Relaxed structures: Fe(110) on V2C(111) (ζ-Fe2N structure)

The metal film is strained to fit the substrate, and the learned potential PET-MAD placed it. DFT then relaxed the substrate's upper half and the film's two nearest planes, with the rest of the film rigid.

The strained film alone (60 Fe atoms), relaxed in r2SCAN+rVV10:
60
Lattice="3.7089 6.6322 0 -9.7399 6.6322 0 0 0 25.7873" pbc="T T F"
Fe -0.449 8.816 13.294
Fe -1.102 5.235 14.941
Fe -2.231 7.846 14.944
Fe 0.078 2.652 14.973
Fe -2.412 3.054 14.972
Fe 1.342 4.857 14.981
Fe -3.593 5.697 14.964
Fe -5.999 6.112 15.04
Fe -8.488 6.726 14.955
Fe 2.553 7.064 14.976
Fe -4.724 8.388 15.043
Fe -7.173 8.827 15.033
Fe -4.898 3.556 15.078
Fe 0.144 7.438 15.074
Fe -5.912 10.987 15.059
Fe -2.965 9.315 16.848
Fe -4.102 11.838 16.844
Fe 0.696 1.303 16.939
Fe -1.753 1.735 16.946
Fe -0.527 3.948 16.932
Fe -2.957 4.392 16.946
Fe 3.186 5.711 16.931
Fe -1.715 6.597 16.938
Fe -4.146 7.055 16.934
Fe -6.602 7.457 16.945
Fe 1.914 3.519 16.951
Fe -5.374 4.863 17.008
Fe 0.735 6.141 16.977
Fe -0.503 8.821 16.981
Fe -5.405 9.676 16.982
Fe 0.088 2.621 18.94
Fe -2.355 3.063 18.94
Fe -4.797 3.505 18.94
Fe 1.324 4.832 18.94
Fe -1.118 5.274 18.94
Fe -3.561 5.716 18.94
Fe -6.003 6.158 18.94
Fe -8.446 6.6 18.94
Fe 2.561 7.042 18.94
Fe 0.118 7.485 18.94
Fe -2.325 7.927 18.94
Fe -4.767 8.369 18.94
Fe -7.21 8.811 18.94
Fe -3.531 10.58 18.94
Fe -5.973 11.022 18.94
Fe 0.691 1.295 20.958
Fe -1.752 1.737 20.958
Fe 1.927 3.505 20.958
Fe -0.515 3.947 20.958
Fe -2.958 4.39 20.958
Fe -5.4 4.832 20.958
Fe 3.164 5.716 20.958
Fe 0.721 6.158 20.958
Fe -1.721 6.6 20.958
Fe -4.164 7.042 20.958
Fe -6.606 7.485 20.958
Fe -0.485 8.811 20.958
Fe -2.928 9.253 20.958
Fe -5.37 9.695 20.958
Fe -4.134 11.906 20.958

The substrate's slab alone (24 C and 48 V atoms), relaxed in r2SCAN+rVV10:
72
Lattice="3.7089 6.6322 0 -9.7399 6.6322 0 0 0 25.7873" pbc="T T F"
V -7.192 7.407 5.5
V -0.468 7.407 5.5
V -4.472 7.047 6.039
V 2.252 7.047 6.039
C -2.794 1.931 6.113
C -4.323 5.074 6.149
C 2.402 5.074 6.149
C -5.81 8.563 6.113
V -2.371 5.203 6.28
V -5.387 11.835 6.28
V -6.247 4.966 6.545
V 0.477 4.966 6.545
C 0.525 3.021 6.844
V -4.213 3.2 6.836
C -2.49 9.653 6.844
V -7.229 9.832 6.836
C -7.665 6.359 6.992
C -0.941 6.359 6.992
V -1.425 2.971 7.198
V -4.44 9.604 7.198
V -9.109 7.741 7.429
V -2.384 7.741 7.429
V -6.271 7.47 7.928
V 0.453 7.47 7.928
V -4.218 5.711 8.219
V 2.506 5.711 8.219
V -1.366 5.434 8.692
V -4.381 12.066 8.692
V 0.711 3.531 8.929
V -2.304 10.163 8.929
C -1.274 3.458 9.151
C -9.506 6.774 9.151
C -2.782 6.774 9.151
C -4.289 10.09 9.151
V -3.259 3.301 9.323
V -6.274 9.933 9.323
V -1.147 1.538 9.69
V -4.162 8.171 9.69
C -4.625 4.677 9.864
C 2.1 4.677 9.864
C -6.137 8.007 9.874
C 0.587 8.007 9.874
V -8.125 7.923 10.079
V -1.401 7.923 10.079
V -6.042 6.027 10.327
V 0.682 6.027 10.327
V -3.199 5.752 10.802
V -6.215 12.384 10.802
V -1.142 3.991 11.092
V -4.158 10.623 11.092
V -5.03 3.718 11.59
V 1.695 3.718 11.59
V -5.989 8.488 11.822
V 0.736 8.488 11.822
C -6.471 5.103 12.026
C 0.253 5.103 12.026
V -0.185 1.629 12.181
V -3.2 8.261 12.181
C -7.94 8.439 12.171
C -1.216 8.439 12.171
V -7.891 6.495 12.468
V -1.166 6.495 12.468
V -5.042 6.26 12.74
V 1.682 6.26 12.74
C -1.603 2.897 12.906
C -3.091 6.388 12.87
C -4.618 9.53 12.906
C -6.106 13.021 12.87
V -2.942 4.416 12.973
V -5.957 11.048 12.973
V -0.215 4.049 13.516
V -3.231 10.681 13.516

The strained film alone (60 Fe atoms), relaxed in r2SCAN+rVV10:
60
Lattice="3.7089 6.6322 0 -9.7399 6.6322 0 0 0 25.7873" pbc="T T F"
Fe 0.389 2.476 15.896
Fe -2.054 2.919 15.895
Fe -4.496 3.361 15.895
Fe 1.625 4.687 15.896
Fe -0.818 5.129 15.896
Fe -3.26 5.571 15.895
Fe -5.703 6.014 15.895
Fe -8.145 6.456 15.895
Fe 2.861 6.898 15.896
Fe 0.419 7.34 15.895
Fe -2.024 7.782 15.895
Fe -4.466 8.224 15.895
Fe -6.909 8.666 15.896
Fe -3.23 10.435 15.895
Fe -5.673 10.877 15.896
Fe -1.453 1.592 17.846
Fe -0.216 3.803 17.846
Fe -2.659 4.245 17.846
Fe -5.102 4.687 17.846
Fe 1.02 6.014 17.846
Fe -1.423 6.456 17.846
Fe -3.865 6.898 17.846
Fe -6.308 7.34 17.846
Fe -8.75 7.782 17.846
Fe -0.186 8.667 17.846
Fe -2.629 9.109 17.846
Fe -5.071 9.551 17.846
Fe -7.514 9.993 17.846
Fe -3.835 11.762 17.846
Fe -6.278 12.204 17.846
Fe 0.362 2.467 19.844
Fe -2.08 2.909 19.844
Fe -4.523 3.351 19.844
Fe 1.598 4.678 19.844
Fe -0.844 5.12 19.844
Fe -3.287 5.562 19.844
Fe -5.729 6.004 19.844
Fe -8.172 6.446 19.844
Fe 2.835 6.889 19.844
Fe 0.392 7.331 19.844
Fe -2.05 7.773 19.844
Fe -4.493 8.215 19.844
Fe -6.935 8.657 19.844
Fe -3.256 10.426 19.844
Fe -5.699 10.868 19.844
Fe -1.477 1.583 21.863
Fe -0.241 3.793 21.863
Fe -2.683 4.236 21.863
Fe -5.126 4.678 21.863
Fe 0.995 6.004 21.863
Fe -1.447 6.446 21.863
Fe -3.89 6.889 21.863
Fe -6.332 7.331 21.863
Fe -8.775 7.773 21.863
Fe -0.211 8.657 21.863
Fe -2.653 9.099 21.863
Fe -5.096 9.541 21.863
Fe -7.538 9.984 21.863
Fe -3.859 11.752 21.863
Fe -6.302 12.194 21.863

The substrate's slab alone (24 C and 48 V atoms), relaxed in r2SCAN+rVV10:
72
Lattice="3.7089 6.6322 0 -9.7399 6.6322 0 0 0 25.7873" pbc="T T F"
V -7.192 7.407 5.5
V -0.468 7.407 5.5
V -4.472 7.047 6.039
V 2.252 7.047 6.039
C -2.794 1.931 6.113
C -4.323 5.074 6.149
C 2.402 5.074 6.149
C -5.81 8.563 6.113
V -2.371 5.203 6.28
V -5.387 11.835 6.28
V -6.247 4.966 6.545
V 0.477 4.966 6.545
C 0.525 3.021 6.844
V -4.213 3.2 6.836
C -2.49 9.653 6.844
V -7.229 9.832 6.836
C -7.665 6.359 6.992
C -0.941 6.359 6.992
V -1.425 2.971 7.198
V -4.44 9.604 7.198
V -9.109 7.741 7.429
V -2.384 7.741 7.429
V -6.271 7.47 7.928
V 0.453 7.47 7.928
V -4.218 5.711 8.219
V 2.506 5.711 8.219
V -1.366 5.434 8.692
V -4.381 12.066 8.692
V 0.711 3.531 8.929
V -2.304 10.163 8.929
C -1.274 3.458 9.151
C -9.506 6.774 9.151
C -2.782 6.774 9.151
C -4.289 10.09 9.151
V -3.259 3.301 9.323
V -6.274 9.933 9.323
V -1.152 1.537 9.692
V -4.167 8.169 9.695
C -4.629 4.684 9.864
C 2.096 4.682 9.865
C -6.147 8.012 9.877
C 0.578 8.012 9.876
V -8.141 7.927 10.098
V -1.416 7.927 10.098
V -6.045 6.037 10.321
V 0.68 6.037 10.321
V -3.194 5.746 10.801
V -6.21 12.379 10.801
V -1.146 3.98 11.097
V -4.163 10.614 11.098
V -5.052 3.742 11.573
V 1.673 3.741 11.575
V -6.026 8.485 11.827
V 0.7 8.483 11.826
C -6.486 5.101 12.026
C 0.239 5.102 12.024
V -0.228 1.616 12.197
V -3.245 8.248 12.193
C -7.986 8.472 12.202
C -1.26 8.474 12.2
V -7.915 6.492 12.406
V -1.193 6.491 12.4
V -5.087 6.222 12.846
C -1.658 2.887 12.898
V 1.638 6.219 12.851
C -3.126 6.384 12.869
C -4.673 9.519 12.898
C -6.14 13.016 12.87
V -2.993 4.404 12.993
V -6.007 11.036 12.998
V -0.238 4.057 13.574
V -3.259 10.695 13.581
